Relaxed structures from a DFT study of interstitial H in amorphous In-Ga-Zn oxide (In:Ga:Zn = 4:2:3)

They can include metastable forms and reference structures, such as a clean host or a free molecule. Learned potentials proposed many of the starting structures, and made any amorphous part.

A periodic cell (Ga16HIn32O96Zn24, charge -1), relaxed in r2SCAN:
169
Lattice="12.8314 0 0 0 12.8314 0 0 0 12.8314" pbc="T T T"
O 11.704 1.523 0.054
O 4.775 2.697 0.15
Zn 7.277 9.498 0.224
In 6.779 1.778 0.321
O 5.421 10.313 0.345
O 0.708 12.24 0.286
O 12.404 4.469 0.417
O 9.569 12.536 0.442
O 2.189 9.302 0.472
Zn 4.075 8.927 0.619
O 8.618 2.795 0.701
O 6.34 5.618 0.705
Zn 8.411 6.156 0.725
Zn 0.583 1.309 0.764
In 1.738 4.383 1.103
O 2.02 6.494 1.054
O 7.856 7.93 1.149
In 3.743 1.079 1.242
O 2 2.322 1.211
Zn 5.241 4.154 1.442
O 11.792 7.136 1.361
O 5.825 0.431 1.534
In 10.223 1.597 1.528
Zn 11.356 9.091 1.633
In 1.671 10.909 1.645
O 7.676 10.644 1.813
O 9.114 5.105 2.188
Zn 6.416 7.024 2.218
O 4.697 7.863 2.24
O 3.534 11.747 2.201
In 11.338 5.044 2.263
In 5.71 11.258 2.293
Zn 3.498 6.384 2.419
In 9.371 11.639 2.384
O 11.228 12.724 2.423
O 6.484 3.084 2.471
O 3.609 4.478 2.479
O 0.318 9.445 2.596
Ga 8.288 3.376 2.668
In 0.806 7.367 2.665
O 11.099 3.037 2.836
Zn 8.11 8.924 2.915
O 0.589 5.189 2.99
O 10.023 9.637 2.976
O 8.754 1.522 3.202
O 3.928 1.482 3.365
Zn 5.923 1.421 3.487
O 1.124 11.939 3.463
O 7.675 7.136 3.75
O 6.128 9.641 3.767
O 10.85 6.266 3.927
Ga 12.303 12.656 3.856
O 2.616 7.338 3.957
Zn 3.559 3.239 4.063
Ga 9.035 5.925 4.052
O 5.577 12.331 4.195
In 4.415 8.518 4.268
In 3.377 12.382 4.255
O 1.689 2.818 4.429
O 8.782 4.059 4.425
O 8.65 11.754 4.362
Ga 0.781 4.376 4.614
In 0.627 10.079 4.636
O 2.995 10.159 4.781
In 10.586 2.767 4.875
O 0.167 7.896 4.857
Ga 8.279 0.675 5.038
Zn 9.998 10.164 4.95
O 11.654 11.302 5.001
O 12.334 1.191 5.097
O 6.898 2.027 5.235
O 5.419 6.986 5.282
In 6.779 10.916 5.354
O 12.048 4.089 5.542
Ga 1.214 1.615 5.727
In 11.277 7.029 5.828
O 2.142 0.065 5.862
O 9.805 1.17 5.936
O 4.301 3.513 5.914
O 9.149 6.585 5.923
Zn 7.783 3.601 6.044
O 1.73 5.187 5.995
Zn 5.155 5.256 5.992
In 1.786 7.224 6.014
O 8.25 9.427 5.997
In 7.229 7.493 6.214
Zn 11.208 12.732 6.443
O 11.029 9.031 6.534
O 7.389 12.601 6.538
Ga 3.331 9.993 6.636
O 5.17 10.406 6.583
Zn 5.607 1.904 6.675
O 1.047 10.24 6.688
O 3.42 8.149 6.848
O 6.948 5.138 6.891
O 9.505 3.609 7.073
O 4.389 0.631 7.385
O 1.275 2.511 7.365
In 2.866 4.075 7.499
Zn 9.4 5.459 7.544
In 12.474 4.009 7.591
Ga 12.558 9.353 7.63
Zn 9.447 9.582 7.59
Zn 1.646 12.042 7.588
O 11.431 5.877 7.671
O 0.586 7.743 7.778
O 10.053 11.627 7.805
O 4.395 5.512 7.895
O 12.563 12.71 7.912
Ga 8.354 12.317 8.066
O 6.168 7.886 8.18
O 3.143 10.881 8.236
Ga 4.392 7.331 8.28
In 5.21 11.648 8.289
H 8.831 6.683 8.431
O 6.24 2.575 8.482
O 11.666 2.452 8.702
O 1.266 4.91 8.756
O 7.183 11.151 8.838
In 9.555 2.659 8.899
In 6.306 4.614 8.872
Ga 3.724 1.317 8.965
O 2.078 0.47 9.24
O 8.373 0.949 9.191
Ga 0.296 1.321 9.173
O 8.978 8.825 9.23
O 11.864 9.939 9.214
Ga 11.468 11.752 9.205
In 12.782 6.552 9.322
O 3.506 3.077 9.447
O 8.345 4.452 9.679
O 3.296 7.681 9.713
In 6.958 9.212 9.782
Zn 3.187 9.606 9.841
O 5.084 0.422 9.915
Ga 6.72 1.443 9.982
In 8.981 6.518 10.249
O 5.059 10.284 10.172
Zn 1.79 3.849 10.305
O 12.54 12.73 10.489
O 11.942 5.07 10.558
O 0.749 2.334 10.745
O 5.372 5.134 10.666
O 1.689 10.372 10.702
O 10.227 11.634 10.667
In 10.215 9.501 10.836
O 10.73 7.498 10.904
O 9.952 2.623 10.966
O 7.203 7.386 11.004
O 0.694 7.389 11.231
In 1.742 12.35 11.158
O 6.978 2.788 11.287
Zn 4.351 3.653 11.358
In 11.848 3.192 11.514
O 8.169 10.063 11.502
O 6.931 0.176 11.65
Ga 8.594 3.686 11.59
In 2.665 6.784 11.645
Zn 8.528 11.992 11.635
In 5.184 11.793 11.651
O 2.608 4.669 11.866
Ga 5.906 6.42 11.867
Zn 0.688 9.309 11.932
O 9.264 5.356 12.07
In 11.882 6.358 12.243
O 4.471 7.447 12.285
O 3.451 12.792 12.263
In 11.491 12.177 12.361
O 11.657 9.923 12.603

A periodic cell (Ga16HIn32O96Zn24, charge -1), relaxed in HSE06:
169
Lattice="12.8314 0 0 0 12.8314 0 0 0 12.8314" pbc="T T T"
O 11.687 1.544 0.037
O 4.788 2.693 0.157
Zn 7.268 9.502 0.228
In 6.768 1.752 0.308
O 0.723 12.262 0.287
O 12.403 4.513 0.396
O 5.408 10.324 0.351
O 9.582 12.533 0.445
O 2.183 9.336 0.47
Zn 4.064 8.929 0.615
Zn 0.582 1.348 0.705
O 8.586 2.758 0.705
O 6.312 5.636 0.712
Zn 8.385 6.144 0.751
O 2.001 6.498 1.046
In 1.743 4.396 1.094
In 3.743 1.083 1.237
O 2.01 2.344 1.169
O 7.835 7.931 1.155
O 11.817 7.143 1.39
O 5.822 0.439 1.545
In 10.219 1.598 1.511
Zn 5.253 4.145 1.453
Zn 11.382 9.105 1.633
In 1.664 10.92 1.651
O 7.67 10.657 1.812
O 9.119 5.094 2.2
Zn 6.407 7.037 2.231
O 4.686 7.869 2.247
O 3.525 11.755 2.203
In 11.338 5.062 2.26
In 5.708 11.266 2.291
Zn 3.478 6.396 2.409
In 9.366 11.64 2.376
O 11.21 12.728 2.428
O 6.484 3.102 2.513
O 3.607 4.492 2.462
O 0.339 9.434 2.614
Ga 8.287 3.372 2.675
In 0.806 7.364 2.679
O 11.113 3.048 2.785
Zn 8.122 8.923 2.901
O 0.583 5.194 2.986
O 10.023 9.652 2.962
O 8.798 1.552 3.219
O 3.921 1.477 3.352
Zn 5.917 1.425 3.494
O 1.11 11.911 3.467
O 7.691 7.133 3.755
O 6.115 9.652 3.765
Ga 12.292 12.628 3.849
O 10.846 6.252 3.946
Zn 3.554 3.242 4.04
O 2.613 7.344 3.961
Ga 9.036 5.913 4.073
O 5.567 12.327 4.191
In 3.383 12.376 4.245
In 4.416 8.519 4.262
O 8.636 11.77 4.339
O 1.686 2.826 4.393
O 8.802 4.054 4.435
Ga 0.776 4.374 4.604
In 0.626 10.071 4.645
In 10.598 2.729 4.796
O 3.006 10.152 4.785
O 0.171 7.892 4.871
Zn 9.985 10.174 4.939
O 11.647 11.289 5.003
Ga 8.29 0.675 5.052
O 12.348 1.165 5.075
O 6.91 2.016 5.25
O 5.43 7.005 5.283
In 6.777 10.921 5.344
O 12.048 4.024 5.51
Ga 1.225 1.614 5.684
O 2.158 0.07 5.84
In 11.276 7.029 5.826
O 9.827 1.181 5.916
O 4.297 3.525 5.896
O 1.716 5.195 5.985
Zn 5.174 5.266 6.006
O 9.145 6.588 5.953
In 1.79 7.224 6.01
O 8.257 9.435 5.984
Zn 7.818 3.595 6.062
In 7.235 7.507 6.204
O 11.042 9.009 6.547
O 7.418 12.581 6.53
Zn 11.219 12.737 6.451
Ga 3.351 9.989 6.629
O 5.182 10.414 6.583
Zn 5.586 1.92 6.672
O 1.034 10.238 6.686
O 3.416 8.147 6.848
O 6.95 5.128 6.905
O 9.509 3.609 7.115
O 1.301 2.526 7.303
O 4.391 0.624 7.393
In 12.475 3.951 7.544
In 2.864 4.068 7.47
Zn 9.443 5.459 7.57
O 11.5 5.844 7.618
Ga 12.566 9.336 7.638
Zn 9.463 9.579 7.588
Zn 1.643 12.051 7.572
O 0.62 7.742 7.792
O 10.054 11.631 7.816
O 4.385 5.504 7.891
O 12.559 12.699 7.936
Ga 8.354 12.309 8.072
O 6.173 7.889 8.162
O 3.145 10.886 8.216
Ga 4.402 7.322 8.266
In 5.206 11.646 8.285
O 6.22 2.571 8.481
H 9.051 6.71 8.536
O 11.672 2.437 8.698
O 1.262 4.845 8.75
O 7.169 11.158 8.832
In 9.557 2.653 8.909
In 6.308 4.599 8.872
Ga 3.718 1.305 8.964
O 8.364 0.953 9.182
Ga 0.259 1.291 9.232
O 8.977 8.855 9.235
O 11.858 9.917 9.218
Ga 11.469 11.724 9.213
O 2.062 0.488 9.264
In 0.024 6.482 9.274
O 3.509 3.064 9.436
O 8.317 4.443 9.678
O 3.313 7.671 9.704
In 6.963 9.214 9.767
Zn 3.195 9.6 9.819
O 5.078 0.409 9.909
Ga 6.705 1.43 9.963
O 5.063 10.285 10.164
Zn 1.824 3.793 10.301
In 8.967 6.495 10.326
O 12.551 12.701 10.505
O 11.871 5.158 10.556
O 5.387 5.13 10.666
O 1.711 10.375 10.693
O 10.237 11.632 10.68
O 0.694 2.356 10.769
In 10.173 9.519 10.86
O 9.953 2.65 10.96
O 7.175 7.394 10.99
O 0.697 7.394 11.196
O 10.552 7.552 11.188
In 1.759 12.331 11.168
O 6.955 2.755 11.276
Zn 4.366 3.66 11.366
In 11.822 3.262 11.52
O 8.137 10.08 11.498
Ga 8.551 3.661 11.571
In 2.662 6.778 11.622
In 5.183 11.779 11.643
O 6.915 0.16 11.652
Zn 8.528 11.997 11.651
O 2.606 4.677 11.851
Ga 5.892 6.427 11.866
Zn 0.694 9.33 11.923
O 9.171 5.306 12.091
In 11.92 6.421 12.254
O 4.446 7.44 12.284
O 3.464 12.793 12.259
In 11.502 12.184 12.369
O 11.685 9.964 12.621

A periodic cell (Ga16HIn32O96Zn24, charge -1), relaxed in r2SCAN:
169
Lattice="12.8314 0 0 0 12.8314 0 0 0 12.8314" pbc="T T T"
O 11.638 1.566 0.027
O 4.787 2.744 0.105
Zn 7.249 9.47 0.219
O 5.41 10.337 0.208
In 6.742 1.802 0.304
O 0.69 12.291 0.282
O 12.397 4.482 0.439
O 2.197 9.343 0.509
O 9.536 12.518 0.464
Zn 0.561 1.376 0.662
O 8.652 2.72 0.72
O 6.394 5.553 0.674
Zn 4.099 8.923 0.729
Zn 8.475 6.18 0.782
In 1.737 4.42 1.102
O 1.996 6.521 1.058
In 3.701 1.16 1.212
O 1.964 2.374 1.179
O 7.872 7.928 1.2
O 11.787 7.148 1.446
O 5.793 0.461 1.519
Zn 5.235 4.168 1.453
In 10.269 1.565 1.616
Zn 11.334 9.121 1.676
In 1.615 10.948 1.665
O 7.521 10.612 1.876
O 3.347 12.047 2.093
O 9.169 5.053 2.196
Zn 6.478 6.864 2.242
O 4.792 7.674 2.218
In 5.537 11.286 2.171
In 11.366 5.03 2.319
O 6.511 3.067 2.421
In 9.269 11.605 2.367
O 11.198 12.659 2.436
O 3.599 4.451 2.481
Zn 3.469 6.35 2.472
O 0.283 9.479 2.628
H 4.293 9.921 2.595
Ga 8.299 3.364 2.703
In 0.796 7.408 2.688
O 11.151 3.015 2.9
O 0.606 5.21 3.015
Zn 8.053 8.896 2.957
O 9.955 9.635 2.991
O 8.772 1.538 3.22
O 3.961 1.526 3.389
Zn 5.921 1.384 3.465
O 1.083 11.924 3.53
O 7.684 6.952 3.769
O 2.605 7.421 3.918
Ga 12.259 12.642 3.883
O 10.87 6.216 4.026
Zn 3.556 3.248 4.098
In 4.433 8.633 4.097
O 5.513 12.208 4.125
Ga 9.079 5.86 4.153
O 6.47 9.268 4.196
In 3.315 12.425 4.222
O 8.614 11.801 4.348
O 1.681 2.837 4.453
O 8.802 4.018 4.452
Ga 0.793 4.405 4.642
In 0.609 10.085 4.691
O 2.983 10.213 4.838
In 10.612 2.758 4.947
O 0.167 7.903 4.883
Zn 9.964 10.174 4.987
O 11.608 11.292 5.03
Ga 8.289 0.692 5.058
O 12.321 1.185 5.12
O 6.868 1.987 5.198
O 5.258 7.033 5.245
In 6.81 10.967 5.359
O 12.07 4.109 5.588
Ga 1.194 1.638 5.75
O 2.157 0.115 5.883
O 4.297 3.531 5.94
Zn 5.11 5.312 5.948
In 11.296 7.037 5.915
In 7.142 7.713 5.872
O 9.813 1.136 5.976
Zn 7.736 3.562 6.031
O 1.767 5.233 5.991
O 9.115 6.683 6.006
In 1.844 7.274 5.985
O 8.362 9.534 6.089
Zn 11.211 12.691 6.477
O 11.059 9.018 6.606
Ga 3.421 10.027 6.646
O 5.244 10.424 6.626
O 7.394 12.626 6.58
Zn 5.597 2.005 6.695
O 6.903 5.123 6.745
O 0.997 10.281 6.741
O 3.384 8.208 6.941
O 9.513 3.574 7.003
O 4.426 0.688 7.389
O 1.255 2.539 7.388
In 2.86 4.098 7.501
Zn 9.259 5.465 7.476
In 12.45 4.046 7.631
Zn 1.648 12.048 7.579
Ga 12.568 9.35 7.688
Zn 9.48 9.497 7.678
O 11.336 5.889 7.765
O 0.572 7.718 7.761
O 4.373 5.552 7.891
O 10.082 11.589 7.856
O 12.563 12.722 7.939
Ga 8.396 12.302 8.078
O 6.171 7.858 8.205
O 3.173 10.944 8.22
Ga 4.386 7.368 8.308
In 5.274 11.7 8.281
O 6.403 2.708 8.459
O 11.668 2.474 8.733
In 9.561 2.662 8.819
In 6.31 4.793 8.77
O 1.265 4.91 8.774
O 7.253 11.123 8.865
Ga 3.72 1.328 8.968
O 2.079 0.497 9.243
O 8.418 0.952 9.197
Ga 0.303 1.337 9.177
O 8.438 5.054 9.195
Ga 11.488 11.75 9.241
In 0.008 6.56 9.337
O 8.996 8.581 9.268
O 11.848 9.917 9.282
O 3.53 3.098 9.438
O 3.288 7.719 9.748
In 6.933 9.193 9.766
Zn 3.195 9.655 9.815
O 5.158 0.5 9.874
Ga 6.776 1.534 9.951
O 5.067 10.343 10.107
Zn 1.824 3.852 10.324
In 8.962 6.651 10.392
O 12.537 12.754 10.508
O 5.422 5.184 10.63
O 11.966 5.161 10.616
O 1.691 10.398 10.694
O 10.226 11.643 10.692
O 0.745 2.36 10.762
O 9.933 2.808 10.854
In 10.217 9.524 10.895
O 7.166 7.485 11.113
O 7.07 2.889 11.248
O 0.7 7.449 11.241
O 10.643 7.552 11.203
In 1.745 12.37 11.162
Zn 4.384 3.718 11.312
In 11.847 3.252 11.488
O 8.177 10.068 11.5
O 6.95 0.248 11.638
In 5.188 11.852 11.587
Zn 8.506 11.998 11.636
In 2.675 6.841 11.668
Ga 8.657 3.608 11.86
O 2.63 4.716 11.858
Ga 5.899 6.43 11.9
Zn 0.711 9.363 11.964
O 9.169 5.33 12.074
O 3.477 0.074 12.162
In 11.977 6.414 12.323
O 4.476 7.47 12.327
In 11.476 12.187 12.392
O 11.677 9.966 12.655

A periodic cell (Ga16HIn32O96Zn24, charge -1), relaxed in HSE06:
169
Lattice="12.8314 0 0 0 12.8314 0 0 0 12.8314" pbc="T T T"
O 11.633 1.586 0.006
O 4.796 2.742 0.106
Zn 7.246 9.454 0.2
O 5.407 10.346 0.209
In 6.735 1.793 0.294
O 0.697 12.305 0.282
O 12.396 4.513 0.421
O 2.19 9.377 0.503
O 9.566 12.52 0.469
Zn 0.565 1.399 0.618
O 8.647 2.692 0.697
O 6.366 5.575 0.692
Zn 4.089 8.938 0.707
Zn 8.454 6.157 0.799
In 1.744 4.427 1.099
O 1.983 6.52 1.065
In 3.7 1.163 1.215
O 1.973 2.389 1.153
O 7.868 7.925 1.208
O 5.786 0.467 1.515
Zn 5.248 4.153 1.46
O 11.805 7.147 1.459
In 10.277 1.563 1.593
Zn 11.356 9.124 1.674
In 1.612 10.958 1.669
O 7.536 10.64 1.848
O 3.334 12.06 2.096
O 9.185 5.027 2.197
Zn 6.464 6.896 2.241
O 4.776 7.701 2.221
In 5.556 11.296 2.159
In 11.379 5.03 2.307
O 6.53 3.062 2.426
In 9.277 11.618 2.366
O 11.195 12.669 2.445
O 3.607 4.468 2.473
Zn 3.459 6.367 2.468
O 0.304 9.462 2.64
H 4.315 9.963 2.63
Ga 8.315 3.347 2.703
In 0.795 7.398 2.705
O 11.169 3.013 2.857
Zn 8.073 8.923 2.916
O 0.608 5.206 3.012
O 9.964 9.656 2.977
O 8.81 1.543 3.218
O 3.968 1.523 3.386
Zn 5.924 1.386 3.469
O 1.079 11.889 3.536
O 7.714 6.927 3.746
O 2.604 7.424 3.929
Ga 12.262 12.616 3.881
O 10.887 6.192 4.025
Zn 3.555 3.25 4.082
Ga 9.101 5.827 4.148
In 4.441 8.645 4.09
O 5.519 12.197 4.116
O 6.498 9.27 4.173
In 3.335 12.411 4.213
O 8.611 11.808 4.335
O 1.681 2.842 4.425
O 8.836 3.992 4.455
Ga 0.79 4.4 4.637
In 0.614 10.072 4.695
In 10.637 2.72 4.881
O 0.171 7.897 4.897
O 3.002 10.197 4.853
Zn 9.961 10.18 4.979
O 11.609 11.28 5.033
Ga 8.301 0.686 5.075
O 12.342 1.161 5.105
O 6.882 1.974 5.211
O 5.285 7.069 5.246
In 6.814 10.962 5.352
O 12.071 4.053 5.566
Ga 1.214 1.636 5.718
In 7.197 7.708 5.754
O 2.18 0.117 5.858
O 4.287 3.556 5.928
In 11.299 7.023 5.904
O 9.836 1.149 5.963
Zn 7.766 3.559 6.043
O 1.74 5.24 5.994
Zn 5.114 5.346 5.972
O 9.127 6.657 5.994
In 1.844 7.275 5.991
O 8.367 9.518 6.078
Zn 11.223 12.686 6.482
O 11.053 8.984 6.616
Ga 3.459 10.001 6.648
O 5.264 10.431 6.63
O 7.427 12.598 6.571
Zn 5.579 2.04 6.697
O 6.894 5.11 6.732
O 0.969 10.272 6.735
O 3.377 8.191 6.963
O 9.496 3.573 7.06
O 1.289 2.553 7.337
O 4.44 0.691 7.404
In 2.859 4.096 7.486
Zn 9.291 5.469 7.511
In 12.467 4.013 7.596
Zn 1.649 12.038 7.551
O 11.38 5.861 7.723
Ga 12.559 9.33 7.688
Zn 9.473 9.459 7.682
O 0.584 7.714 7.776
O 4.353 5.549 7.9
O 10.081 11.586 7.865
O 12.567 12.701 7.954
Ga 8.388 12.269 8.087
O 3.173 10.936 8.198
O 6.108 7.849 8.342
In 5.26 11.699 8.287
Ga 4.347 7.354 8.363
O 6.387 2.737 8.461
O 11.698 2.441 8.695
In 9.61 2.572 8.795
In 6.321 4.829 8.76
O 1.256 4.87 8.772
O 7.226 11.11 8.856
Ga 3.719 1.325 8.973
O 8.399 0.937 9.184
Ga 0.292 1.302 9.216
O 8.39 5.188 9.197
Ga 11.493 11.723 9.244
O 2.077 0.504 9.261
In 0.048 6.522 9.316
O 8.989 8.596 9.301
O 11.832 9.894 9.282
O 3.526 3.091 9.437
O 3.218 7.711 9.771
In 6.907 9.205 9.787
Zn 3.185 9.657 9.812
O 5.16 0.508 9.876
Ga 6.762 1.55 9.926
O 5.043 10.373 10.12
Zn 1.842 3.818 10.321
In 8.902 6.696 10.46
O 12.551 12.732 10.514
O 5.445 5.193 10.634
O 11.921 5.217 10.614
O 1.682 10.405 10.686
O 10.241 11.647 10.7
O 0.703 2.377 10.77
O 9.944 2.845 10.813
In 10.195 9.54 10.91
O 7.067 2.867 11.239
O 0.671 7.45 11.24
O 7.133 7.55 11.2
In 1.76 12.353 11.171
Zn 4.396 3.734 11.311
O 10.509 7.596 11.389
In 11.835 3.303 11.489
O 8.167 10.097 11.496
O 6.941 0.241 11.649
In 5.19 11.863 11.594
In 2.638 6.835 11.681
Zn 8.512 12.011 11.659
Ga 8.649 3.587 11.838
O 2.622 4.72 11.853
Ga 5.872 6.441 11.914
Zn 0.706 9.372 11.957
O 9.107 5.309 12.076
O 3.479 0.073 12.166
In 11.954 6.451 12.322
O 4.431 7.454 12.333
In 11.49 12.191 12.389
O 11.688 9.993 12.661

A periodic cell (Ga16HIn32O96Zn24, charge -1), relaxed in r2SCAN:
169
Lattice="12.8314 0 0 0 12.8314 0 0 0 12.8314" pbc="T T T"
Zn 0.718 1.521 0.084
O 4.83 2.721 0.19
Zn 7.279 9.488 0.157
O 0.764 12.328 0.206
In 6.735 1.711 0.281
O 5.456 10.316 0.326
O 12.378 4.515 0.373
O 2.196 9.43 0.377
O 9.576 12.601 0.433
Zn 4.069 8.993 0.538
O 8.611 2.691 0.706
O 6.277 5.661 0.741
Zn 8.378 6.153 0.778
O 1.982 6.48 1.148
O 1.956 2.294 1.203
In 1.728 4.339 1.193
O 7.821 7.935 1.16
In 3.716 1.091 1.26
In 10.373 1.635 1.533
Zn 5.282 4.148 1.518
O 11.813 7.167 1.493
O 5.849 0.474 1.637
Zn 11.427 9.156 1.611
In 1.64 10.975 1.62
O 7.728 10.69 1.737
O 9.173 5.063 2.185
Zn 6.384 7.09 2.248
O 4.642 7.885 2.172
In 5.734 11.27 2.231
O 3.538 11.758 2.193
In 11.399 5.034 2.273
In 9.376 11.703 2.388
O 11.273 12.689 2.381
O 3.623 4.47 2.526
Zn 3.503 6.371 2.466
O 6.527 3.095 2.555
O 0.375 9.48 2.62
Ga 8.323 3.354 2.714
In 0.764 7.374 2.748
O 11.258 3.034 2.839
Zn 8.192 8.951 2.822
O 10.057 9.686 2.946
O 0.631 5.153 3.04
O 8.979 1.619 3.287
O 3.938 1.489 3.399
Zn 5.926 1.394 3.523
O 1.16 11.925 3.492
O 6.206 9.589 3.643
O 7.793 7.092 3.728
Ga 12.329 12.623 3.829
O 10.959 6.218 3.991
O 2.622 7.358 3.969
Zn 3.535 3.237 4.095
Ga 9.163 5.871 4.071
In 4.389 8.625 4.147
O 5.553 12.253 4.226
O 8.583 11.861 4.345
In 3.368 12.391 4.257
O 8.836 4.051 4.449
O 1.686 2.779 4.487
Ga 0.732 4.31 4.657
In 0.691 10.086 4.695
In 10.561 2.628 4.825
O 0.188 7.921 4.864
Zn 10.111 10.031 4.93
O 3.023 10.14 4.885
O 11.67 11.261 4.988
O 12.289 1.125 5.098
O 5.359 7.071 5.103
Ga 8.24 0.636 5.227
In 6.871 10.821 5.231
O 6.922 1.978 5.272
O 12.008 3.961 5.567
Ga 1.171 1.559 5.754
O 8.411 9.411 5.83
O 2.097 0.004 5.861
O 4.258 3.641 5.934
In 11.387 6.953 5.931
In 7.32 7.392 5.857
Zn 7.781 3.646 6.035
O 1.65 5.177 6.048
Zn 5.006 5.453 5.981
O 9.243 6.531 5.989
In 1.826 7.218 5.983
O 9.786 1.091 6.115
O 5.319 10.215 6.542
Zn 11.189 12.597 6.451
O 11.061 8.971 6.571
Zn 5.568 2.228 6.683
O 6.838 5.193 6.666
Ga 3.456 9.907 6.727
O 7.306 12.441 6.68
O 1.046 10.212 6.791
O 9.488 3.532 7.058
O 3.322 8.108 7.074
O 4.35 0.865 7.21
O 1.234 2.431 7.389
H 6.033 8.743 7.43
In 2.826 4.071 7.53
In 12.412 3.961 7.612
Zn 9.443 5.412 7.583
Zn 9.405 9.322 7.562
Zn 1.654 11.984 7.594
O 11.393 5.802 7.724
O 0.484 7.623 7.674
O 6.676 8.07 7.744
Ga 12.557 9.29 7.696
O 4.364 5.622 7.935
O 10.015 11.444 7.855
In 5.364 11.926 7.859
O 12.521 12.649 7.925
O 3.373 11.059 8.153
Ga 8.335 12.077 8.201
O 6.487 2.758 8.411
In 9.588 2.382 8.703
Ga 3.906 7.278 8.697
O 11.701 2.417 8.841
O 1.202 4.653 8.817
In 6.303 4.828 8.754
Ga 3.699 1.321 8.895
O 6.992 11.037 8.936
O 8.34 5.253 9.143
O 2.09 0.457 9.232
O 8.355 0.8 9.21
Ga 0.323 1.259 9.207
Ga 11.488 11.681 9.233
O 9.068 8.561 9.272
O 11.865 9.852 9.305
O 3.556 3.077 9.42
In 0.4 6.521 9.412
O 4.813 8.661 9.498
O 5.186 0.491 9.666
In 6.941 9.071 9.733
O 2.501 6.902 9.788
Ga 6.742 1.523 9.908
Zn 3.586 10.046 9.989
Zn 1.916 3.758 10.406
O 11.855 5.309 10.543
In 8.97 6.648 10.47
O 1.755 10.303 10.481
O 12.609 12.667 10.479
O 5.41 5.166 10.639
O 9.852 2.839 10.726
O 10.223 11.667 10.67
O 0.745 2.314 10.874
In 10.206 9.543 10.906
O 7.123 7.457 11.11
In 1.851 12.233 11.14
O 7.003 2.84 11.225
In 11.774 3.35 11.327
Zn 4.433 3.717 11.417
O 0.529 7.506 11.405
O 8.137 10.093 11.412
In 5.108 11.742 11.446
O 6.86 0.191 11.619
O 10.295 7.658 11.67
Zn 8.485 12.013 11.685
Ga 8.6 3.546 11.818
Zn 0.707 9.415 11.844
Ga 5.814 6.451 11.896
In 2.485 6.762 11.888
O 2.628 4.608 11.988
O 9.085 5.256 12.093
O 3.496 0.138 12.202
O 4.355 7.472 12.218
In 11.828 6.447 12.338
In 11.514 12.239 12.367
O 11.72 10.044 12.624
O 11.642 1.63 12.71
